Relaxed surfaces of AgGa7Gd8O24 (P-1)

Miller indices refer to the conventional cell with roughly a = 7.9 Å, b = 7.6 Å, c = 7.7 Å, alpha = 90.2°, beta = 93.5°, gamma = 89.8°. A slab's termination, or an adsorbate's site, needn't be the most stable one. Unless it was free, the lattice is the bulk crystal's, which may come from another functional.

A (110) slab (2 Ag, 14 Ga, 16 Gd and 48 O atoms), relaxed in r2SCAN with the first 32 atoms held:
80
Lattice="7.6958 0 0 -0.4647 10.9097 0 0 0 25.9124" pbc="T T F"
O 1.267 8.401 10.954
Gd 1.784 0.084 11.308
Gd 5.753 0.156 11.385
Ga 3.344 3.049 11.548
Ga 7.192 3.049 11.548
O 1.389 3.622 11.542
Ga 3.112 8.504 11.548
Ga 6.96 8.504 11.548
O 5.299 2.475 11.553
Gd 0.936 5.942 11.71
Gd 4.905 6.014 11.787
O 4.957 8.606 12.141
O -0.362 10.067 12.445
O 6.678 4.73 12.609
O 2.861 6.844 12.596
O 2.846 1.555 12.745
O 3.615 4.198 13.184
O -0.238 7.37 13.167
O 2.574 9.687 13.195
O 7.436 2.196 13.305
O 5.244 0.41 13.67
Gd 5.351 2.939 14.075
Gd 1.672 3.049 14.175
Ga 3.331 0.428 14.286
Ag 7.179 0.428 14.286
O 1.208 5.32 14.288
Ga 3.099 5.883 14.286
Ga 6.947 5.883 14.286
O 4.991 6.447 14.284
Gd 4.526 8.718 14.398
Gd 0.847 8.827 14.498
O 1.419 0.446 14.903
O 7.355 7.48 7.741
O 0.013 1.834 7.795
O 3.436 9.174 7.868
O 3.187 3.924 7.959
O 5.174 5.812 8.164
Ag 7.157 5.692 8.62
Gd 5.296 8.107 8.613
Gd 1.524 8.243 8.733
Ga 7.482 0.407 8.845
O 5.278 0.762 8.818
Ga 3.192 10.771 8.807
Gd 5.016 2.961 8.938
O 1.261 10.593 8.897
Gd 1.348 3.076 8.974
Ga 3.41 5.49 8.951
O 1.438 5.78 9.231
O 6.95 3.968 9.713
O 6.489 9.716 9.739
O 3.585 7.226 9.886
O 3.028 1.918 9.978
O 3.944 4.516 10.466
O -0.037 1.377 10.568
O 6.598 6.974 10.605
O 3.379 10.131 10.593
O 2.622 7.548 15.206
O 3.674 2.058 15.271
O 6.465 9.629 15.304
O 6.461 4.33 15.434
O 3.362 10.171 15.748
O 3.301 4.817 15.84
O 7.196 7.053 16.074
O 1.433 3.038 16.679
O 6.65 1.631 16.821
Gd 1.197 5.459 16.827
O 1.114 9.129 16.945
Ga 3.271 2.783 16.989
Gd 4.921 5.847 16.971
Ga 2.792 8.235 16.962
O 4.777 8.325 17.013
Ga 6.799 8.671 17.014
Gd 1.094 0.555 17.219
Ga 6.518 3.402 17.203
Gd 5.108 0.079 17.35
O 4.711 3.635 17.719
O 3.164 1.112 17.925
O 2.779 6.64 17.87
O 7.083 4.91 18.008
O 6.617 10.133 18.107

A (10-1) slab (2 Ag, 14 Ga, 16 Gd and 48 O atoms), relaxed in r2SCAN with the first 32 atoms held:
80
Lattice="7.5807 0 0 -0.014 10.6796 0 0 0 26.1791" pbc="T T F"
Gd 1.881 5.332 11.253
Gd 1.868 10.673 11.303
O 5.608 3.306 11.494
O 5.663 8.601 11.47
Ga 3.77 2.744 11.663
Ga 7.561 2.744 11.663
Ga 3.763 8.084 11.663
Ga 7.554 8.084 11.663
O 1.932 2.182 11.832
O 1.864 7.566 11.857
Gd 5.658 5.494 12.024
Gd 5.659 0.156 12.074
O 0.414 4.287 12.569
O 3.357 4.397 12.809
O 0.327 9.718 12.762
O 3.376 9.715 12.786
O 4.155 1.722 13.382
O 4.157 7.067 13.384
O 7.114 7.118 13.37
O 7.196 1.751 13.468
Gd 1.862 2.895 14.075
Gd 1.859 8.3 14.118
O 5.608 4.877 14.284
O 5.628 10.312 14.364
Ga 3.757 0.148 14.504
Ga 7.547 0.148 14.504
Ga 3.75 5.488 14.504
Ag 7.54 5.488 14.504
O 1.872 0.663 14.643
O 1.892 6.098 14.723
Gd 5.641 2.675 14.889
Gd 5.638 8.08 14.932
O 7.435 1.792 7.83
O 3.951 1.777 8.01
O 3.938 7.099 7.963
O 7.413 7.074 7.958
Gd 1.909 2.651 8.534
Gd 1.892 7.9 8.481
O 5.595 10.126 8.52
O 5.64 4.842 8.683
Ag 7.553 10.672 8.685
O 1.922 0.458 8.949
O 1.904 5.71 8.901
Ga 3.929 0.172 8.984
Ga 3.892 5.501 8.976
Ga 7.427 5.496 8.96
Gd 5.664 7.987 9.099
Gd 5.739 2.628 9.169
O 0.325 3.812 9.792
O 0.413 9.061 9.927
O 3.381 9.169 9.906
O 3.363 3.822 9.957
O 4.153 1.087 10.645
O 7.22 6.44 10.644
O 4.121 6.464 10.636
O 7.165 1.196 10.73
O 0.332 3.817 15.534
O 3.381 3.87 15.497
O 0.297 9.208 15.54
O 3.379 9.218 15.518
O 4.124 1.264 16.192
O 4.214 6.565 16.174
O 7.189 1.28 16.271
O 7.202 6.722 16.726
Gd 1.86 0.174 17.042
Gd 1.808 5.561 17.127
Ga 0.08 2.94 17.231
Ga 3.613 3.015 17.178
Ga 3.655 8.43 17.241
O 5.543 8.673 17.201
O 5.602 3.143 17.26
Ga 0.1 8.392 17.312
O 1.875 2.328 17.514
O 1.963 7.741 17.587
Gd 5.615 0.164 17.672
Gd 5.631 5.374 17.703
O 0.103 4.49 18.228
O 3.551 4.605 18.2
O 0.088 9.973 18.236
O 3.563 10.061 18.225

A (1-10) slab (2 Ag, 14 Ga, 16 Gd and 48 O atoms), relaxed in r2SCAN with the first 32 atoms held:
80
Lattice="7.6958 0 0 -0.5164 10.9631 0 0 0 25.9495" pbc="T T F"
O 1.88 2.651 11.04
Gd 1.828 0.113 11.405
Gd 5.508 0.009 11.51
O 5.422 8.713 11.534
Ga -0.013 2.634 11.613
Ga 3.835 2.634 11.613
Ga -0.271 8.116 11.613
Ga 3.577 8.116 11.613
Gd 2.162 5.259 11.716
O 1.732 7.519 11.692
Gd 5.842 5.155 11.821
O 5.79 2.617 12.186
O 0.231 4.356 12.533
O 3.564 0.954 12.698
O 4.115 6.424 12.731
O 0.226 9.69 12.809
O 7.051 7.158 13.141
O 3.336 3.772 13.153
O 0.501 1.508 13.251
O 3.326 9.098 13.312
O 5.455 10.77 13.775
Gd 5.369 8.258 14.11
Gd 1.4 8.178 14.179
O 5.735 4.652 14.332
Ag -0.026 5.268 14.338
Ga 3.822 5.268 14.338
O 1.909 5.885 14.344
Ga -0.284 10.75 14.338
Ga 3.564 10.75 14.338
Gd 6.244 2.359 14.498
Gd 2.275 2.279 14.567
O 1.672 10.73 14.902
O 7.408 1.732 7.84
O 3.177 9.072 7.924
O 3.485 3.551 8.015
O -0.149 7.158 8.008
O 5.591 5.192 8.397
Gd 5.581 2.793 8.703
Ag -0.419 10.891 8.713
Gd 1.58 2.751 8.806
O 2.082 0.5 8.901
O 5.326 10.316 8.866
Ga 3.347 10.599 8.924
Ga 3.757 5.155 8.968
Ga 7.389 5.565 8.996
Gd 1.739 7.88 9.029
Gd 5.657 8.052 8.971
O 1.704 5.36 9.259
O 3.816 6.931 9.826
O 7.262 3.791 9.896
O 4.326 1.385 9.977
O 0.072 9.216 9.951
O 6.902 6.621 10.516
O 4.116 4.256 10.63
O 3.051 9.719 10.611
O 7.429 0.977 10.783
O 4.34 1.425 15.29
O 7.155 9.067 15.341
O 0.484 3.418 15.42
O 4.429 6.733 15.417
O 3.476 4.142 15.892
O 4.019 9.571 15.935
O 7.431 0.921 16.073
O -0.298 6.327 16.474
O 1.909 8.01 16.619
Ga 3.806 7.721 16.912
O 2.214 1.821 16.99
Gd 5.431 5.161 16.99
Gd 1.776 5.292 16.979
Ga -0.285 8.106 17.026
Ga 4.123 2.03 17.097
Ga 0.35 2.519 17.077
O 5.725 2.947 17.107
Gd 1.943 10.43 17.139
Gd 5.642 10.418 17.324
O 5.533 8.164 17.592
O 3.634 6.112 17.921
O 0.064 9.641 18.011
O 4.326 0.453 18.082
O 0.553 3.936 18.154

A (011) slab (2 Ag, 14 Ga, 16 Gd and 48 O atoms), relaxed in r2SCAN with the first 32 atoms held:
80
Lattice="7.8981 0 0 0.5166 10.8084 0 0 0 25.7971" pbc="T T F"
O 2.032 7.996 10.993
Gd 2.158 5.551 11.31
Gd 6.168 5.436 11.423
O 5.774 3.145 11.525
O 1.724 2.047 11.588
Ga 3.749 2.596 11.557
Ga 7.698 2.596 11.557
Ga 4.007 8 11.557
Ga 7.956 8 11.557
Gd 1.846 10.564 11.691
Gd 5.856 10.449 11.804
O 5.982 8.004 12.121
O 3.747 9.665 12.497
O 7.139 0.953 12.57
O 0.348 6.353 12.613
O 3.3 4.132 12.72
O 4.119 1.511 13.123
O 0.649 9.101 13.077
O 3.483 6.902 13.189
O 7.928 3.565 13.256
O 5.774 5.277 13.706
Gd 5.792 2.828 13.995
Gd 2.016 2.726 14.097
O 1.788 0.511 14.227
Ga 3.768 5.263 14.25
Ga 7.717 5.263 14.25
O 5.748 10.014 14.274
Ga 4.026 10.667 14.25
Ag 7.975 10.667 14.25
Gd 5.52 7.799 14.404
Gd 1.744 7.697 14.506
O 1.762 5.248 14.795
O 0.338 3.72 7.72
O 4.287 7.26 7.858
O 3.537 1.715 8.025
O 8.307 9.06 7.963
O 6.097 10.643 8.405
Gd 6.142 8.329 8.577
Ag 7.856 5.348 8.676
Gd 2.342 8.261 8.749
O 5.707 4.801 8.803
Ga 4.042 5.684 8.837
O 2.102 5.936 8.903
Ga 3.714 0.128 9.01
Gd 5.432 2.552 8.977
Ga 7.985 10.599 8.973
Gd 1.676 2.555 9.052
O 2.28 10.699 9.299
O 7.461 1.55 9.675
O 7.327 6.933 9.945
O 4.449 9.156 9.895
O 3.443 3.751 9.971
O 4.304 1.121 10.502
O 0.343 4.167 10.609
O 4.256 6.368 10.62
O 7.682 9.662 10.615
O 4.035 3.631 15.249
O 7.485 6.921 15.163
O 3.471 9.032 15.275
O 6.682 1.341 15.374
O 7.201 4.162 15.837
O 4.243 6.475 15.949
O 0.482 9.506 15.869
O 3.792 0.986 16.391
O 1.396 2.578 16.519
Gd 1.659 0.027 16.843
Ga 7.423 2.331 16.831
O 1.764 7.319 16.874
Ga 7.731 7.56 16.947
Ga 3.595 8.06 16.919
Gd 6.245 10.575 16.898
Ga 3.924 2.728 16.957
Gd 1.496 4.939 17.042
O 6.062 8.371 16.984
Gd 5.641 5.094 17.215
O 5.739 2.843 17.557
O 7.59 0.694 17.784
O 3.434 4.239 17.879
O 7.532 5.986 17.954
O 3.487 9.476 17.997

A (01-1) slab (2 Ag, 14 Ga, 16 Gd and 48 O atoms), relaxed in r2SCAN with the first 32 atoms held:
80
Lattice="7.8981 0 0 0.4394 10.775 0 0 0 25.7567" pbc="T T F"
O 2.163 2.691 10.994
Gd 2.145 5.164 11.278
Gd 5.92 5.267 11.378
Ga 0.239 2.729 11.542
Ga 4.188 2.729 11.542
Ga 0.459 8.117 11.542
Ga 4.408 8.117 11.542
O 2.433 8.68 11.53
O 6.383 7.553 11.554
Gd 2.456 0.191 11.706
Gd 6.231 0.294 11.806
O 6.213 2.768 12.09
O 0.469 1.043 12.533
O 3.818 4.309 12.606
O 4.932 9.763 12.619
O 1.05 6.611 12.663
O 3.739 1.586 13.094
O 0.798 3.764 13.172
O 4.148 7.199 13.219
O 8.066 9.194 13.175
O 6.149 5.427 13.591
Gd 6.257 7.902 13.994
Gd 2.247 8.016 14.107
Ga 0.258 0.071 14.244
Ga 4.207 0.071 14.244
Ag 0.478 5.459 14.244
Ga 4.427 5.459 14.244
O 2.641 10.301 14.237
O 6.213 0.616 14.251
Gd 6.607 2.901 14.381
Gd 2.597 3.015 14.494
O 2.705 5.49 14.896
O 3.829 7.064 7.824
O 3.837 1.798 7.932
O 7.861 3.699 7.877
O 0.612 9.055 7.875
O 5.965 0.235 8.233
Gd 5.984 2.579 8.529
Ag 0.055 0.054 8.737
Gd 1.901 2.642 8.712
Ga 4.119 0.232 8.933
Ga 8.067 5.24 8.926
Ga 4.173 5.642 8.879
O 6.265 5.954 8.913
O 2.275 4.841 8.954
Gd 6.626 8.235 8.993
Gd 2.501 8.303 8.985
O 2.093 0.045 9.256
O 4.641 9.232 9.712
O 0.763 6.961 9.815
O 7.654 1.742 9.858
O 4.697 3.922 9.867
O 7.683 9.535 10.523
O 4.477 1.129 10.573
O 3.934 6.519 10.572
O 7.911 4.418 10.652
O 0.726 1.704 15.206
O 4.708 3.763 15.166
O 8.081 7.149 15.209
O 5.222 9.38 15.298
O 3.867 1.215 15.871
O 7.774 4.214 16.025
O 4.958 6.644 15.961
O 0.51 9.771 16.074
O 2.684 8.15 16.551
O 2.451 3.361 16.849
Ga 4.708 8.365 16.817
Gd 2.628 10.705 16.813
Gd 5.986 0.007 16.853
O 6.212 2.221 16.937
Ga 0.544 2.588 16.907
Ga 4.492 3.02 16.896
Ga 0.579 8.027 16.894
Gd 2.827 5.643 17.096
Gd 6.591 5.732 17.27
O 6.609 8.107 17.434
O 0.855 6.441 17.845
O 4.522 9.919 17.821
O 4.736 4.601 17.913
O 0.788 1.153 17.959
